Relaxed surfaces of Ta2Mg2BaN6Sr (Pmmn)

Miller indices refer to the conventional cell with roughly a = 3.8 Å, b = 4.2 Å, c = 21.7 Å. A slab's termination, or an adsorbate's site, needn't be the most stable one. Unless it was free, the lattice is the bulk crystal's, which may come from another functional.

A (001) slab (2 Ba, 4 Mg, 12 N, 2 Sr and 4 Ta atoms), relaxed in r2SCAN:
24
Lattice="3.7849 0 0 0 4.2116 0 0 0 34.8732" pbc="T T F"
Ba 2.839 3.159 7.888
N 0.946 1.053 8.147
Ta 0.946 1.053 10.032
N 0.946 3.159 10.237
N 2.839 1.053 10.875
Mg 2.839 3.159 11.198
Mg 2.839 1.053 13.029
N 2.839 3.159 13.357
N 0.946 1.053 13.99
Ta 0.946 3.159 14.202
N 0.946 3.159 16.099
Sr 2.839 1.053 16.195
Sr 0.946 3.159 18.679
N 2.839 1.053 18.774
Ta 2.839 1.053 20.672
N 2.839 3.159 20.883
N 0.946 1.053 21.516
Mg 0.946 3.159 21.845
Mg 0.946 1.053 23.675
N 0.946 3.159 23.998
N 2.839 1.053 24.636
Ta 2.839 3.159 24.841
N 2.839 3.159 26.727
Ba 0.946 1.053 26.985

A (010) slab (6 Ba, 12 Mg, 36 N, 6 Sr and 12 Ta atoms), relaxed in r2SCAN:
72
Lattice="3.7849 0 0 0 21.7845 0 0 0 26.3289" pbc="T T F"
Ba 0.946 12.145 7.735
N 2.839 14.647 7.747
Mg 0.946 15.661 7.699
Mg 2.839 4.492 7.808
N 2.839 6.645 7.805
N 0.946 17.811 7.787
N 0.946 3.437 7.896
Sr 2.839 1.2 8.081
Ta 0.946 7.464 8.093
N 0.946 9.327 8.052
Ta 2.839 18.612 8.124
N 2.839 20.47 8.237
N 2.839 12.451 9.703
Ta 2.839 14.38 9.698
Ta 0.946 3.299 9.88
N 0.946 15.192 9.902
N 0.946 1.374 10.005
N 2.839 4.133 10.006
Mg 2.839 6.263 10.031
N 0.946 7.205 10.021
Ba 2.839 9.585 10.029
Mg 0.946 17.316 9.989
N 2.839 18.239 10.018
Sr 0.946 20.553 10.115
Ba 0.946 12.244 11.971
Mg 0.946 15.486 12.028
Sr 2.839 1.27 12.076
N 0.946 3.513 12.128
Mg 2.839 4.467 12.112
N 2.839 6.618 12.134
N 2.839 14.524 12.051
N 0.946 17.655 12.079
N 0.946 9.344 12.202
Ta 2.839 18.503 12.216
N 2.839 20.405 12.152
Ta 0.946 7.456 12.271
Ta 0.946 3.282 14.113
N 2.839 12.44 14.127
Ta 2.839 14.329 14.058
N 0.946 1.379 14.177
N 2.839 4.129 14.25
N 0.946 15.166 14.195
Mg 0.946 17.317 14.217
N 2.839 18.271 14.201
Mg 2.839 6.299 14.301
N 0.946 7.26 14.278
Sr 0.946 20.514 14.253
Ba 2.839 9.541 14.358
Sr 2.839 1.231 16.214
N 0.946 3.545 16.311
Mg 2.839 4.468 16.339
Ba 0.946 12.199 16.3
N 2.839 14.579 16.308
Mg 0.946 15.521 16.298
N 0.946 17.652 16.323
N 2.839 20.41 16.324
N 2.839 6.592 16.426
Ta 2.839 18.485 16.448
Ta 0.946 7.404 16.631
N 0.946 9.334 16.626
N 0.946 1.315 18.092
Ta 0.946 3.173 18.205
Ta 2.839 14.32 18.236
Sr 0.946 20.584 18.248
N 2.839 12.458 18.277
N 2.839 18.348 18.433
N 2.839 3.973 18.542
N 0.946 15.14 18.524
Mg 0.946 17.293 18.521
Mg 2.839 6.123 18.63
N 0.946 7.138 18.582
Ba 2.839 9.639 18.594

A (011) slab (6 Ba, 12 Mg, 36 N, 6 Sr and 12 Ta atoms), relaxed in r2SCAN:
72
Lattice="3.7849 0 0 0 22.1878 0 0 0 29.6662" pbc="T T F"
N 2.839 10.159 7.89
N 0.946 7.572 8.25
Ta 2.839 8.389 8.34
Mg 0.946 5.531 8.685
N 2.839 4.538 8.994
Ba 0.946 11.076 9.339
Sr 0.946 2.46 9.62
N 0.946 0.071 10.308
N 2.839 8.658 10.286
N 2.839 19.588 10.426
Mg 0.946 7.784 10.484
Ta 0.946 20.425 10.588
Mg 2.839 17.518 10.816
N 0.946 5.697 10.907
Ta 2.839 4.873 10.961
N 0.946 16.516 11.092
N 2.839 3.033 11.513
Ba 2.839 14.326 11.528
N 2.839 11.361 11.821
Sr 2.839 0.546 12.132
Ta 2.839 9.519 12.275
N 0.946 8.661 12.427
N 0.946 20.456 12.519
Mg 2.839 19.575 12.702
Mg 0.946 6.524 12.867
N 2.839 5.601 13.081
Ta 0.946 16.691 13.108
N 2.839 17.491 13.068
N 0.946 14.789 13.438
Sr 0.946 3.395 13.509
Ba 0.946 11.945 13.966
N 0.946 0.838 14.135
N 2.839 9.753 14.359
Mg 0.946 8.785 14.557
Ta 0.946 21.185 14.607
N 2.839 20.326 14.658
N 0.946 6.658 15.008
Ta 2.839 5.799 15.059
Mg 2.839 18.199 15.109
N 0.946 17.231 15.307
N 2.839 3.959 15.531
Ba 2.839 15.04 15.7
Sr 2.839 1.402 16.157
N 2.839 12.195 16.228
N 0.946 9.493 16.598
Ta 2.839 10.293 16.558
N 0.946 21.384 16.585
Mg 2.839 20.461 16.799
Mg 0.946 7.409 16.964
N 2.839 6.528 17.147
N 2.839 18.324 17.24
Ta 0.946 17.465 17.391
Sr 0.946 4.251 17.534
N 0.946 15.623 17.845
Ba 0.946 12.658 18.138
N 0.946 1.764 18.154
N 2.839 10.468 18.574
Ta 0.946 22.111 18.705
N 2.839 21.287 18.759
Mg 0.946 9.466 18.851
Ta 2.839 6.559 19.078
N 0.946 7.396 19.24
Mg 2.839 19.2 19.183
N 2.839 4.726 19.358
N 0.946 18.326 19.38
Sr 2.839 2.336 20.046
Ba 2.839 15.908 20.327
N 0.946 0.259 20.672
Mg 2.839 21.453 20.981
Ta 0.946 18.595 21.326
N 2.839 19.413 21.416
N 0.946 16.825 21.776

A (101) slab (6 Ba, 12 Mg, 36 N, 6 Sr and 12 Ta atoms), relaxed in r2SCAN with the first 24 atoms held:
72
Lattice="4.2116 0 0 0 22.1108 0 0 0 26.3921" pbc="T T F"
N 3.159 6.268 11.629
Ta 1.053 6.479 11.666
N 3.159 17.581 11.674
Ta 1.053 17.79 11.71
N 1.053 8.348 11.99
N 1.053 19.66 12.035
Sr 1.053 0.09 12.476
Ba 1.053 11.257 12.496
N 3.159 2.883 12.962
Mg 1.053 3.208 13.018
N 3.159 14.187 13.005
Mg 1.053 14.507 13.061
Mg 3.159 5.012 13.332
N 1.053 5.332 13.387
Mg 3.159 16.311 13.374
N 1.053 16.636 13.43
Ba 3.159 8.262 13.896
Sr 3.159 19.429 13.916
N 3.159 11.171 14.402
N 3.159 21.97 14.357
Ta 3.159 1.729 14.682
N 1.053 1.938 14.718
Ta 3.159 13.04 14.726
N 1.053 13.251 14.763
N 3.159 7.011 7.737
N 3.159 18.274 7.841
Ta 1.053 7.304 7.977
Ta 1.053 18.548 8.093
N 1.053 9.059 8.539
Ba 1.053 11.799 8.7
N 1.053 20.253 8.765
Sr 1.053 0.602 8.957
N 3.159 3.599 9.331
N 3.159 14.853 9.356
Mg 1.053 3.927 9.487
Mg 3.159 5.716 9.451
Mg 1.053 15.174 9.526
Mg 3.159 16.956 9.529
N 1.053 6.1 9.594
N 1.053 17.313 9.67
Ba 3.159 8.935 10.153
Sr 3.159 20.058 10.226
N 3.159 11.786 10.374
N 3.159 0.512 10.451
Ta 3.159 2.396 10.914
Ta 3.159 13.655 10.924
N 1.053 2.517 11.029
N 1.053 13.784 11.068
N 3.159 5.735 15.324
N 3.159 17.002 15.363
Ta 1.053 5.865 15.468
Ta 1.053 17.123 15.478
N 1.053 19.007 15.941
N 1.053 7.733 16.018
Ba 1.053 10.585 16.239
Sr 1.053 21.572 16.166
N 3.159 2.206 16.722
N 3.159 13.419 16.798
Mg 1.053 2.563 16.863
Mg 3.159 4.345 16.866
Mg 1.053 13.803 16.941
Mg 3.159 15.592 16.906
N 1.053 4.666 17.036
N 1.053 15.92 17.061
Sr 3.159 18.917 17.435
N 3.159 21.377 17.627
Ba 3.159 7.72 17.692
N 3.159 10.46 17.854
Ta 3.159 0.971 18.299
Ta 3.159 12.216 18.415
N 1.053 1.245 18.551
N 1.053 12.508 18.655

A (100) slab (6 Ba, 12 Mg, 36 N, 6 Sr and 12 Ta atoms), relaxed in r2SCAN with the first 24 atoms held:
72
Lattice="4.2116 0 0 0 21.7845 0 0 0 25.2623" pbc="T T F"
Sr 3.159 1.242 11.685
N 1.053 4.077 11.685
Mg 3.159 4.407 11.685
Mg 1.053 6.238 11.685
N 3.159 6.563 11.685
Ba 1.053 9.537 11.685
N 1.053 12.489 11.685
Ta 1.053 14.386 11.685
N 3.159 14.6 11.685
N 1.053 18.337 11.685
Ta 3.159 18.549 11.685
N 3.159 20.447 11.685
N 1.053 1.337 13.577
Ta 1.053 3.235 13.577
N 3.159 3.447 13.577
N 1.053 7.184 13.577
Ta 3.159 7.398 13.577
N 3.159 9.295 13.577
Ba 3.159 12.248 13.577
N 1.053 15.221 13.577
Mg 3.159 15.547 13.577
Mg 1.053 17.377 13.577
N 3.159 17.707 13.577
Sr 1.053 20.543 13.577
N 3.159 14.634 7.752
N 1.053 18.252 7.821
Ba 1.053 9.704 7.861
Ta 1.053 14.304 7.91
N 1.053 4.103 8.012
N 3.159 6.542 7.995
Ta 3.159 18.563 7.996
Sr 3.159 1.056 8.146
Mg 3.159 4.454 8.112
Mg 1.053 6.185 8.105
N 1.053 12.467 8.122
N 3.159 20.375 8.323
N 3.159 9.413 9.49
N 1.053 1.249 9.621
Ta 3.159 7.479 9.732
Ba 3.159 12.264 9.737
N 1.053 15.138 9.738
Mg 3.159 15.501 9.701
Mg 1.053 17.332 9.743
Ta 1.053 3.181 9.772
N 3.159 17.683 9.79
Sr 1.053 20.47 9.807
N 3.159 3.31 9.872
N 1.053 7.337 9.857
N 3.159 14.448 15.405
N 1.053 18.474 15.39
Sr 3.159 1.314 15.455
N 1.053 4.102 15.473
Mg 3.159 4.453 15.519
N 3.159 6.646 15.524
Ba 1.053 9.521 15.525
Ta 1.053 14.306 15.53
Ta 3.159 18.603 15.49
Mg 1.053 6.283 15.561
N 3.159 20.535 15.641
N 1.053 12.371 15.772
N 1.053 1.409 16.939
N 3.159 9.318 17.14
Sr 1.053 20.729 17.116
Mg 3.159 15.6 17.157
Mg 1.053 17.331 17.15
Ta 1.053 3.222 17.267
N 1.053 15.243 17.267
N 3.159 17.682 17.25
N 3.159 3.533 17.441
Ta 3.159 7.481 17.352
Ba 3.159 12.08 17.401
N 1.053 7.151 17.511

A (012) slab (6 Ba, 12 Mg, 36 N, 6 Sr and 12 Ta atoms), relaxed in r2SCAN:
72
Lattice="3.7849 0 0 0 23.3562 0 0 0 32.3248" pbc="T T F"
N 2.839 12.388 7.948
Ta 2.839 10.701 8.636
N 0.946 9.861 8.683
Ba 0.946 13.623 9.182
Mg 0.946 7.926 9.493
N 2.839 7.007 9.999
N 2.839 11.211 10.532
Mg 0.946 10.434 10.845
Sr 0.946 5.091 11.022
N 2.839 14.109 11.506
N 0.946 8.492 11.67
Ta 2.839 7.707 11.865
N 0.946 2.884 12.161
Ta 2.839 12.405 12.271
N 0.946 11.652 12.628
N 2.839 0.295 12.825
Ta 0.946 1.148 12.811
N 2.839 6.013 12.762
Ba 0.946 15.134 13.263
Mg 0.946 9.676 13.443
Mg 2.839 21.719 13.657
N 2.839 8.831 13.832
Sr 2.839 3.715 13.863
N 0.946 20.755 14.128
N 2.839 13.143 14.289
N 0.946 1.577 14.693
Sr 0.946 6.773 14.659
Mg 0.946 12.231 14.665
Ba 2.839 18.818 14.903
Mg 2.839 0.751 15.049
N 0.946 10.252 15.521
N 2.839 15.949 15.496
Ta 2.839 9.429 15.73
N 0.946 4.424 15.76
N 2.839 22.129 15.836
Ta 0.946 21.359 16.114
Ta 2.839 14.148 16.21
N 0.946 13.378 16.489
Ta 0.946 2.722 16.594
N 2.839 7.727 16.564
N 2.839 1.899 16.804
N 0.946 19.558 16.829
Mg 0.946 11.4 17.275
Ba 0.946 16.689 17.421
N 2.839 10.574 17.632
Sr 2.839 5.378 17.665
Mg 2.839 23.276 17.66
N 0.946 22.364 18.036
N 2.839 14.751 18.197
N 0.946 3.32 18.493
Sr 0.946 8.436 18.462
Mg 0.946 13.788 18.668
Mg 2.839 2.475 18.882
Ba 2.839 20.373 19.062
Ta 2.839 11.002 19.514
N 0.946 11.856 19.5
N 0.946 6.138 19.562
N 2.839 0.499 19.696
Ta 0.946 23.102 20.054
N 2.839 9.267 20.164
Ta 0.946 4.443 20.459
N 2.839 3.659 20.655
N 0.946 21.397 20.819
Sr 2.839 7.06 21.303
Mg 2.839 1.717 21.479
N 0.946 0.939 21.792
N 0.946 5.144 22.325
Mg 2.839 4.225 22.832
Ba 2.839 21.884 23.143
N 2.839 2.29 23.642
Ta 0.946 1.45 23.689
N 0.946 23.119 24.377

A (012) slab (10 Ba, 20 Mg, 60 N, 10 Sr and 20 Ta atoms), relaxed in r2SCAN:
120
Lattice="3.7849 0 0 0 23.3562 0 0 0 40.1811" pbc="T T F"
N 2.839 12.404 8.088
N 0.946 9.881 8.806
Ta 2.839 10.712 8.766
Ba 0.946 13.636 9.316
Mg 0.946 7.957 9.617
N 2.839 7.042 10.121
N 2.839 11.201 10.668
Mg 0.946 10.434 10.984
Sr 0.946 5.162 11.072
N 2.839 14.083 11.627
N 0.946 8.503 11.803
Ta 2.839 7.733 12.007
N 0.946 2.95 12.158
Ta 2.839 12.382 12.4
N 2.839 0.361 12.71
Ta 0.946 1.199 12.741
N 0.946 11.635 12.771
N 2.839 6.026 12.872
Ba 0.946 15.112 13.371
Mg 2.839 21.751 13.427
Mg 0.946 9.657 13.602
Sr 2.839 3.726 13.883
N 0.946 20.819 13.858
N 2.839 8.806 13.989
N 2.839 13.11 14.422
N 0.946 1.563 14.645
Ba 2.839 18.761 14.672
Sr 0.946 6.766 14.773
Mg 0.946 12.193 14.813
Mg 2.839 0.735 14.961
N 2.839 15.901 15.497
N 2.839 22.109 15.642
N 0.946 10.213 15.671
N 0.946 4.36 15.824
Ta 0.946 21.349 15.826
Ta 2.839 9.396 15.927
Ta 2.839 14.148 16.258
N 0.946 19.532 16.468
Ta 0.946 2.626 16.578
N 0.946 13.363 16.6
N 2.839 7.664 16.728
N 2.839 1.806 16.774
Mg 0.946 11.336 17.442
Ba 0.946 16.855 17.507
Mg 2.839 23.148 17.544
Sr 2.839 5.278 17.712
N 2.839 10.449 17.824
N 0.946 22.272 17.87
N 2.839 14.755 18.316
N 0.946 3.146 18.513
Sr 0.946 8.35 18.631
Ba 2.839 20.14 18.627
Mg 0.946 13.848 18.677
Mg 2.839 2.267 18.879
N 0.946 11.833 19.511
N 2.839 0.268 19.644
N 0.946 5.922 19.636
N 2.839 17.467 19.59
Ta 2.839 11.007 19.768
Ta 0.946 22.843 19.913
Ta 2.839 15.702 20.268
Ta 0.946 4.181 20.413
N 2.839 9.267 20.545
N 0.946 14.921 20.537
N 0.946 21.078 20.591
N 2.839 3.355 20.67
Mg 0.946 12.922 21.302
Mg 2.839 1.341 21.504
Sr 2.839 6.838 21.551
Ba 0.946 18.405 21.554
N 2.839 12.043 21.668
N 0.946 0.433 21.865
N 2.839 16.272 22.311
N 0.946 4.739 22.357
Sr 0.946 9.91 22.469
Mg 0.946 15.397 22.637
Mg 2.839 3.853 22.739
Ba 2.839 21.69 22.674
N 0.946 13.383 23.407
N 0.946 7.524 23.453
N 2.839 1.826 23.581
Ta 2.839 12.562 23.603
N 2.839 19.012 23.713
Ta 0.946 1.04 23.923
Ta 0.946 5.793 24.254
N 2.839 10.828 24.357
Ta 2.839 17.196 24.355
N 2.839 4.976 24.51
N 0.946 16.436 24.539
N 0.946 22.644 24.684
Mg 0.946 14.454 25.22
Mg 2.839 2.995 25.368
Sr 2.839 8.422 25.408
N 2.839 13.625 25.536
Ba 0.946 19.784 25.509
N 0.946 2.079 25.759
N 0.946 6.383 26.192
Sr 0.946 11.463 26.298
N 2.839 17.725 26.323
Mg 2.839 5.531 26.579
Ba 2.839 0.076 26.81
Mg 0.946 16.793 26.754
N 0.946 9.163 27.309
N 2.839 3.553 27.41
Ta 2.839 13.99 27.44
N 0.946 14.828 27.472
Ta 0.946 2.806 27.781
N 2.839 12.238 28.023
Ta 0.946 7.455 28.174
N 2.839 6.685 28.378
N 0.946 1.106 28.554
Sr 2.839 10.026 29.109
Mg 2.839 4.755 29.197
N 0.946 3.988 29.514
N 0.946 8.146 30.06
Mg 2.839 7.231 30.565
Ba 2.839 1.553 30.865
Ta 0.946 4.476 31.415
N 2.839 5.308 31.375
N 0.946 2.784 32.093

A (201) slab (12 Ba, 24 Mg, 72 N, 12 Sr and 24 Ta atoms), relaxed in r2SCAN with the first 58 atoms held:
144
Lattice="4.2116 0 0 0 43.733 0 0 0 27.7539" pbc="T T F"
N 1.053 27.996 11.617
N 3.159 6.748 11.671
Ta 1.053 6.961 11.689
N 1.053 8.851 11.853
Ba 3.159 30.958 11.874
Ba 1.053 11.792 12.109
N 3.159 33.899 12.13
Ta 3.159 35.789 12.294
N 1.053 36.003 12.313
N 3.159 14.755 12.366
Mg 1.053 15.079 12.394
Mg 3.159 16.903 12.553
N 1.053 17.231 12.581
N 3.159 39.726 12.636
Ta 1.053 39.937 12.654
Sr 3.159 20.056 12.827
N 1.053 41.828 12.819
Sr 1.053 0.664 13.042
N 3.159 22.625 13.05
Ta 3.159 24.516 13.214
N 1.053 24.727 13.233
N 3.159 3.489 13.287
Mg 1.053 3.817 13.316
Mg 3.159 5.641 13.474
N 1.053 5.965 13.502
N 3.159 28.45 13.556
Ta 1.053 28.664 13.575
N 1.053 30.554 13.739
Ba 3.159 8.928 13.76
N 3.159 11.869 14.015
Ba 1.053 33.495 13.994
Ta 3.159 13.759 14.179
N 1.053 13.972 14.198
N 3.159 36.457 14.252
Mg 1.053 36.782 14.28
Mg 3.159 38.605 14.438
N 3.159 17.695 14.521
Ta 1.053 17.907 14.54
N 1.053 38.934 14.467
N 1.053 19.797 14.704
Sr 3.159 41.759 14.712
N 3.159 0.595 14.935
Sr 1.053 22.367 14.927
Ta 3.159 2.486 15.1
N 1.053 2.697 15.118
N 3.159 25.191 15.173
Mg 1.053 25.52 15.201
N 3.159 6.42 15.441
Mg 3.159 27.344 15.36
N 1.053 27.668 15.388
Ta 1.053 6.634 15.46
N 1.053 8.523 15.624
Ba 3.159 30.63 15.645
Ba 1.053 11.465 15.88
N 3.159 33.572 15.901
N 3.159 14.427 16.137
Ta 3.159 35.462 16.065
N 1.053 35.675 16.083
N 3.159 7.151 7.727
Ta 1.053 7.465 7.941
N 1.053 9.262 8.346
Ba 1.053 11.995 8.287
N 3.159 15.097 8.688
Mg 1.053 15.449 8.83
N 3.159 40.085 8.759
N 1.053 17.53 8.914
Mg 3.159 17.168 8.983
Ta 1.053 40.38 8.985
Sr 3.159 20.532 9.313
N 1.053 25.123 9.38
Sr 1.053 0.869 9.491
Mg 3.159 6.009 9.546
Ta 3.159 24.797 9.528
N 1.053 42.138 9.507
N 3.159 3.895 9.608
Mg 1.053 4.231 9.735
N 1.053 6.412 9.659
N 3.159 22.964 9.702
N 3.159 28.761 9.701
N 3.159 12.116 9.946
Ta 1.053 29.064 9.892
Ba 3.159 9.27 9.976
Ta 3.159 14.021 10.345
N 1.053 30.874 10.277
Ba 1.053 33.756 10.318
N 1.053 14.153 10.478
N 3.159 36.755 10.514
Mg 3.159 38.894 10.547
Mg 1.053 37.137 10.622
N 1.053 39.286 10.66
N 3.159 18.146 10.84
Ta 1.053 18.285 10.754
N 1.053 20.221 10.775
N 3.159 0.913 10.988
Sr 3.159 42.061 10.979
Sr 1.053 22.752 11.179
Ta 3.159 2.828 11.289
N 1.053 2.961 11.393
N 3.159 25.512 11.391
Mg 1.053 25.864 11.377
Mg 3.159 27.686 11.536
Mg 1.053 14.737 16.218
Mg 3.159 16.559 16.377
N 1.053 16.91 16.363
N 3.159 39.462 16.361
Ta 1.053 39.594 16.465
Sr 3.159 19.671 16.575
Sr 1.053 0.361 16.775
N 1.053 41.51 16.766
N 1.053 24.277 16.914
N 3.159 22.202 16.979
Ta 3.159 24.137 17
N 3.159 3.137 17.094
Mg 3.159 5.286 17.131
Mg 1.053 3.528 17.207
N 1.053 5.668 17.24
N 3.159 28.27 17.276
Ba 3.159 8.667 17.435
Ta 1.053 28.402 17.409
N 3.159 11.549 17.477
N 1.053 30.306 17.808
Ba 1.053 33.153 17.778
Ta 3.159 13.359 17.862
Mg 3.159 38.192 18.019
N 1.053 13.662 18.053
N 1.053 19.458 18.052
N 3.159 36.011 18.095
N 1.053 38.528 18.146
N 3.159 0.285 18.247
Ta 1.053 17.626 18.226
Mg 1.053 36.414 18.208
Sr 3.159 41.554 18.263
N 3.159 17.299 18.374
Sr 1.053 21.89 18.441
Ta 3.159 2.043 18.769
N 3.159 24.893 18.84
Mg 1.053 25.255 18.771
Mg 3.159 26.974 18.924
N 1.053 2.338 18.995
N 1.053 27.326 19.066
N 3.159 33.161 19.408
Ba 3.159 30.428 19.467
Ta 3.159 34.957 19.813
N 1.053 35.272 20.027
